Relaxed structures: Fm-3m Pd(111) on P63/m Ti3Se4(10-10)

11 cells of Pd(111) on 2 of Ti3Se4(10-10), with [2-31] along [0001]; the film is strained by +1.3% and −4.0% in the plane and +1.6% along its normal. The learned potential PET-MAD placed the film on the substrate, for up to three pairs of terminations. DFT then relaxed up to 6 Å on each side of the interface, with the rest of the substrate held and the rest of the film rigid, and the same atoms of each slab alone.

The interface (Pd66Se32Ti24), relaxed in r2SCAN+rVV10:
122
Lattice="7.136 0 0 0 9.8573 0 0 0 43.2" pbc="T T F"
Se 0.892 1.861 7.28
Se 4.46 1.861 7.28
Se 2.675 4.933 7.323
Se 6.243 4.933 7.323
Se 2.674 8.451 7.684
Se 6.242 8.451 7.684
Ti 0.891 6.661 8.045
Ti 4.459 6.661 8.045
Ti 2.674 0.998 8.828
Ti 6.242 0.998 8.828
Ti 0.89 3.801 8.909
Ti 4.458 3.801 8.909
Ti 2.676 7.875 10.205
Ti 6.244 7.875 10.205
Se 0.89 6.035 10.415
Se 4.458 6.035 10.415
Se 0.89 9.776 10.373
Se 4.458 9.776 10.373
Se 2.673 2.919 10.522
Se 6.241 2.919 10.522
Ti 2.676 0.756 12.077
Ti 6.244 0.756 12.077
Se 2.676 8.146 12.778
Se 6.244 8.146 12.778
Se 0.892 1.712 13.614
Se 4.46 1.712 13.614
Ti 0.892 9.101 14.316
Ti 4.46 9.101 14.316
Se 0.892 6.899 15.773
Se 4.46 6.899 15.773
Se 2.676 0 16.042
Se 6.244 0 16.042
Se 2.676 3.682 16.191
Se 6.244 3.682 16.191
Ti 0.892 1.873 16.25
Ti 4.46 1.873 16.25
Ti 2.673 6.056 17.386
Ti 6.241 6.057 17.384
Ti 0.89 8.73 17.564
Ti 4.459 8.738 17.558
Ti 2.663 3.066 18.637
Ti 6.244 3.061 18.642
Se 0.886 1.244 18.716
Se 4.455 1.253 18.72
Se 0.882 4.932 18.89
Se 4.458 4.92 18.872
Se 2.682 7.885 19.185
Se 6.235 7.881 19.188
Ti 2.704 5.683 20.594
Ti 6.194 5.68 20.626
Se 2.623 3.143 21.241
Se 6.242 3.15 21.266
Se 0.899 6.563 22.159
Se 4.439 6.457 22.304
Ti 4.401 3.842 22.842
Ti 0.858 4.044 22.854
Pd 0.156 1.571 24.504
Pd 5.962 6.947 24.549
Pd 3.357 7.842 24.469
Pd 0.758 8.74 24.528
Pd 2.724 0.619 24.577
Pd 4.713 2.325 24.584
Pd 2.183 3.273 24.636
Pd 1.391 5.999 24.576
Pd 5.33 9.606 24.584
Pd 6.512 4.214 24.69
Pd 3.994 5.216 24.736
Pd 2.329 8.938 26.819
Pd 6.874 9.846 26.84
Pd 4.259 0.877 26.884
Pd 1.672 1.782 26.859
Pd 6.23 2.661 26.902
Pd 3.646 3.581 26.923
Pd 1.037 4.479 26.894
Pd 2.932 6.297 26.911
Pd 0.355 7.174 26.852
Pd 4.908 8.055 26.857
Pd 5.568 5.396 26.952
Pd 1.274 0.262 29.121
Pd 5.82 1.147 29.137
Pd 3.228 2.048 29.139
Pd 0.643 2.948 29.147
Pd 1.908 7.454 29.14
Pd 6.457 8.334 29.139
Pd 3.86 9.221 29.139
Pd 5.187 3.841 29.17
Pd 2.585 4.748 29.162
Pd 7.129 5.648 29.158
Pd 4.511 6.55 29.162
Pd 2.82 0.534 31.41
Pd 0.225 1.43 31.41
Pd 4.766 2.326 31.41
Pd 2.171 3.222 31.41
Pd 6.712 4.119 31.41
Pd 4.117 5.015 31.41
Pd 1.522 5.911 31.41
Pd 6.063 6.807 31.41
Pd 3.468 7.703 31.41
Pd 0.873 8.599 31.41
Pd 5.414 9.495 31.41
Pd 4.389 0.792 33.661
Pd 1.794 1.688 33.661
Pd 6.335 2.584 33.661
Pd 3.74 3.48 33.661
Pd 1.146 4.376 33.661
Pd 5.687 5.272 33.661
Pd 3.092 6.168 33.661
Pd 0.497 7.065 33.661
Pd 5.038 7.961 33.661
Pd 2.443 8.857 33.661
Pd 6.984 9.753 33.661
Pd 1.421 0.147 35.946
Pd 5.962 1.043 35.946
Pd 3.367 1.939 35.946
Pd 0.772 2.835 35.946
Pd 5.313 3.731 35.946
Pd 2.718 4.628 35.946
Pd 0.123 5.524 35.946
Pd 4.665 6.42 35.946
Pd 2.07 7.316 35.946
Pd 6.611 8.212 35.946
Pd 4.016 9.108 35.946

The strained slab of Fm-3m Pd(111) alone (Pd66), relaxed in r2SCAN+rVV10:
66
Lattice="7.136 0 0 0 9.8573 0 0 0 25.6" pbc="T T F"
Pd 2.661 0.612 7.141
Pd 0.066 1.508 7.142
Pd 4.607 2.405 7.141
Pd 2.012 3.3 7.142
Pd 6.553 4.197 7.142
Pd 3.958 5.092 7.142
Pd 1.363 5.989 7.141
Pd 5.904 6.885 7.142
Pd 3.309 7.781 7.142
Pd 0.715 8.677 7.143
Pd 5.256 9.573 7.142
Pd 4.237 0.864 9.415
Pd 1.642 1.76 9.415
Pd 6.184 2.656 9.415
Pd 3.589 3.552 9.415
Pd 0.994 4.448 9.415
Pd 5.535 5.345 9.415
Pd 2.939 6.241 9.415
Pd 0.345 7.137 9.415
Pd 4.886 8.032 9.416
Pd 2.291 8.929 9.416
Pd 6.832 9.825 9.416
Pd 1.261 0.246 11.672
Pd 5.802 1.142 11.672
Pd 3.207 2.038 11.671
Pd 0.613 2.934 11.672
Pd 5.154 3.83 11.672
Pd 2.559 4.726 11.671
Pd 7.1 5.622 11.671
Pd 4.505 6.518 11.672
Pd 1.91 7.415 11.672
Pd 6.451 8.311 11.672
Pd 3.856 9.207 11.671
Pd 2.827 0.506 13.932
Pd 0.232 1.403 13.932
Pd 4.773 2.299 13.932
Pd 2.178 3.195 13.932
Pd 6.719 4.091 13.932
Pd 4.124 4.987 13.932
Pd 1.53 5.883 13.932
Pd 6.071 6.779 13.932
Pd 3.476 7.675 13.932
Pd 0.881 8.572 13.932
Pd 5.422 9.468 13.932
Pd 4.397 0.764 16.183
Pd 1.802 1.66 16.183
Pd 6.343 2.556 16.183
Pd 3.748 3.453 16.183
Pd 1.153 4.349 16.183
Pd 5.694 5.245 16.183
Pd 3.099 6.141 16.183
Pd 0.504 7.037 16.183
Pd 5.045 7.933 16.183
Pd 2.45 8.829 16.183
Pd 6.992 9.725 16.183
Pd 1.428 0.119 18.468
Pd 5.97 1.016 18.468
Pd 3.375 1.912 18.468
Pd 0.78 2.808 18.468
Pd 5.321 3.704 18.468
Pd 2.726 4.6 18.468
Pd 0.131 5.496 18.468
Pd 4.672 6.392 18.468
Pd 2.077 7.288 18.468
Pd 6.618 8.184 18.468
Pd 4.023 9.081 18.468

The interface (Pd66Se32Ti24), relaxed in r2SCAN+rVV10:
122
Lattice="7.136 0 0 0 9.8573 0 0 0 43.2" pbc="T T F"
Ti 2.682 5.456 7.328
Ti 6.25 5.456 7.328
Se 2.675 3.107 7.586
Se 6.243 3.107 7.586
Se 0.896 6.734 8.439
Se 4.464 6.734 8.439
Ti 0.894 4.183 9.138
Ti 4.462 4.183 9.138
Se 0.89 1.992 10.619
Se 4.458 1.992 10.619
Se 2.675 4.961 10.904
Se 6.243 4.961 10.904
Ti 0.894 6.846 11.132
Ti 4.462 6.846 11.132
Se 2.676 8.645 11.05
Se 6.244 8.645 11.05
Ti 2.676 1.151 12.205
Ti 6.244 1.151 12.205
Ti 0.892 3.812 12.408
Ti 4.46 3.812 12.408
Ti 2.676 7.984 13.527
Ti 6.244 7.984 13.527
Se 0.892 6.175 13.586
Se 4.46 6.175 13.586
Se 0.892 0 13.736
Se 4.46 0 13.736
Se 2.676 2.958 14.004
Se 6.244 2.958 14.004
Ti 2.676 0.756 15.462
Ti 6.244 0.756 15.462
Se 2.676 8.146 16.163
Se 6.244 8.146 16.163
Se 0.892 1.712 16.999
Se 4.46 1.712 16.999
Ti 0.892 9.101 17.701
Ti 4.46 9.101 17.701
Se 0.902 6.84 19.125
Se 4.449 6.86 19.125
Se 2.684 0.015 19.372
Se 6.244 9.849 19.395
Ti 4.463 1.85 19.63
Ti 0.897 1.864 19.616
Se 2.687 3.641 19.733
Se 6.24 3.627 19.706
Ti 6.223 6.023 20.739
Ti 2.701 6.059 20.776
Ti 0.946 8.724 20.833
Ti 4.419 8.739 20.874
Se 0.913 1.196 22.099
Se 4.469 1.202 22.132
Ti 2.659 3.111 22.346
Ti 6.281 3.075 22.329
Se 0.885 4.974 22.307
Se 6.267 7.909 22.344
Se 4.474 4.978 22.38
Se 2.654 7.917 22.473
Pd 0.813 2.506 24.431
Pd 5.959 0.759 24.464
Pd 3.385 1.615 24.472
Pd 1.424 9.687 24.512
Pd 5.338 3.398 24.592
Pd 2.747 4.282 24.621
Pd 0.192 5.197 24.616
Pd 4.7 6.04 24.616
Pd 4.065 8.776 24.561
Pd 2.119 6.994 24.685
Pd 6.637 7.887 24.685
Pd 2.998 0.08 26.819
Pd 0.397 0.979 26.788
Pd 4.943 1.876 26.837
Pd 2.36 2.752 26.826
Pd 6.923 3.648 26.846
Pd 4.315 4.555 26.92
Pd 1.733 5.478 26.912
Pd 6.28 6.337 26.895
Pd 3.7 7.254 26.902
Pd 1.06 8.175 26.9
Pd 5.584 9.077 26.853
Pd 4.558 0.361 29.115
Pd 1.963 1.249 29.087
Pd 6.515 2.143 29.104
Pd 3.92 3.035 29.13
Pd 1.335 3.931 29.119
Pd 5.885 4.831 29.138
Pd 0.684 6.639 29.147
Pd 5.231 7.532 29.135
Pd 2.626 8.43 29.136
Pd 0.02 9.332 29.118
Pd 3.279 5.739 29.157
Pd 6.115 0.634 31.39
Pd 3.52 1.531 31.39
Pd 0.925 2.427 31.39
Pd 5.466 3.323 31.39
Pd 2.872 4.219 31.39
Pd 0.277 5.115 31.39
Pd 4.818 6.011 31.39
Pd 2.223 6.907 31.39
Pd 6.764 7.803 31.39
Pd 4.169 8.7 31.39
Pd 1.574 9.596 31.39
Pd 0.549 0.892 33.641
Pd 5.09 1.788 33.641
Pd 2.495 2.684 33.641
Pd 7.036 3.581 33.641
Pd 4.441 4.477 33.641
Pd 1.846 5.373 33.641
Pd 6.388 6.269 33.641
Pd 3.793 7.165 33.641
Pd 1.198 8.061 33.641
Pd 5.739 8.957 33.641
Pd 3.144 9.853 33.641
Pd 4.717 0.247 35.926
Pd 2.122 1.143 35.926
Pd 6.663 2.04 35.926
Pd 4.068 2.936 35.926
Pd 1.473 3.832 35.926
Pd 6.014 4.728 35.926
Pd 3.419 5.624 35.926
Pd 0.824 6.52 35.926
Pd 5.365 7.416 35.926
Pd 2.771 8.312 35.926
Pd 0.176 9.209 35.926

The interface (Pd66Se32Ti24), relaxed in r2SCAN+rVV10:
122
Lattice="7.136 0 0 0 9.8573 0 0 0 44.8" pbc="T T F"
Se 2.68 3.688 7.298
Se 6.248 3.688 7.298
Ti 0.896 3.926 8.922
Ti 4.464 3.926 8.922
Se 0.892 1.916 10.359
Se 4.46 1.916 10.359
Se 2.676 5.045 10.519
Se 6.244 5.045 10.519
Se 2.677 8.636 10.727
Se 6.245 8.636 10.727
Ti 0.894 6.875 11.011
Ti 4.462 6.875 11.011
Ti 2.676 1.135 11.98
Ti 6.244 1.135 11.98
Ti 0.893 3.797 12.13
Ti 4.461 3.797 12.13
Ti 2.678 7.988 13.249
Ti 6.245 7.988 13.249
Se 0.892 6.175 13.338
Se 4.46 6.175 13.338
Se 0.892 0 13.487
Se 4.46 0 13.487
Se 2.676 2.958 13.756
Se 6.244 2.958 13.756
Ti 2.676 0.756 15.213
Ti 6.244 0.756 15.213
Se 2.676 8.146 15.915
Se 6.244 8.146 15.915
Se 0.892 1.712 16.751
Se 4.46 1.712 16.751
Ti 0.892 9.101 17.452
Ti 4.46 9.101 17.452
Se 0.892 6.899 18.91
Se 4.46 6.899 18.91
Se 2.674 0.073 19.118
Se 6.244 0.086 19.111
Se 2.674 3.74 19.327
Ti 0.898 1.916 19.417
Ti 4.45 1.917 19.422
Se 6.242 3.731 19.356
Ti 2.671 6.002 20.518
Ti 6.241 5.999 20.526
Ti 0.876 8.85 20.568
Ti 4.471 8.85 20.559
Ti 2.679 3.109 21.762
Ti 6.23 3.126 21.804
Se 0.884 1.304 21.919
Se 4.457 1.298 21.92
Se 2.68 7.95 22.039
Se 6.235 7.929 22.053
Se 0.897 4.955 22.307
Se 4.435 4.968 22.285
Ti 6.186 5.995 24.059
Ti 2.669 6.109 24.056
Se 0.847 7.817 24.482
Se 4.444 7.968 24.485
Pd 6.031 4.237 25.786
Pd 4.057 2.505 26.047
Pd 1.496 3.357 25.979
Pd 3.493 5.126 26.031
Pd 6.64 1.656 26.126
Pd 0.859 5.954 26.139
Pd 2.09 0.759 26.205
Pd 4.675 9.747 26.231
Pd 2.745 7.88 26.299
Pd 5.451 6.894 26.393
Pd 0.094 8.895 26.437
Pd 0.383 4.517 28.333
Pd 1.033 1.863 28.427
Pd 5.561 2.77 28.361
Pd 2.963 3.639 28.353
Pd 3.645 0.989 28.474
Pd 4.951 5.391 28.484
Pd 2.378 6.297 28.487
Pd 4.314 8.139 28.547
Pd 6.227 0.106 28.561
Pd 6.94 7.205 28.575
Pd 1.737 9.03 28.558
Pd 5.18 1.254 30.749
Pd 2.581 2.133 30.714
Pd 7.121 3.019 30.676
Pd 4.526 3.902 30.697
Pd 1.944 4.79 30.696
Pd 6.51 5.678 30.739
Pd 0.657 0.349 30.763
Pd 3.917 6.59 30.755
Pd 1.335 7.495 30.778
Pd 5.865 8.4 30.78
Pd 3.266 9.309 30.773
Pd 2.201 0.602 33.003
Pd 6.742 1.498 33.003
Pd 4.147 2.394 33.003
Pd 1.552 3.29 33.003
Pd 6.094 4.187 33.003
Pd 3.499 5.083 33.003
Pd 0.904 5.979 33.003
Pd 5.445 6.875 33.003
Pd 2.85 7.771 33.003
Pd 0.255 8.667 33.003
Pd 4.796 9.563 33.003
Pd 3.771 0.86 35.254
Pd 1.176 1.756 35.254
Pd 5.717 2.652 35.254
Pd 3.122 3.548 35.254
Pd 0.527 4.444 35.254
Pd 5.068 5.34 35.254
Pd 2.474 6.237 35.254
Pd 7.015 7.133 35.254
Pd 4.42 8.029 35.254
Pd 1.825 8.925 35.254
Pd 6.366 9.821 35.254
Pd 0.803 0.215 37.539
Pd 5.344 1.111 37.539
Pd 2.749 2.007 37.539
Pd 0.154 2.903 37.539
Pd 4.695 3.799 37.539
Pd 2.1 4.696 37.539
Pd 6.641 5.592 37.539
Pd 4.046 6.488 37.539
Pd 1.451 7.384 37.539
Pd 5.992 8.28 37.539
Pd 3.398 9.176 37.539
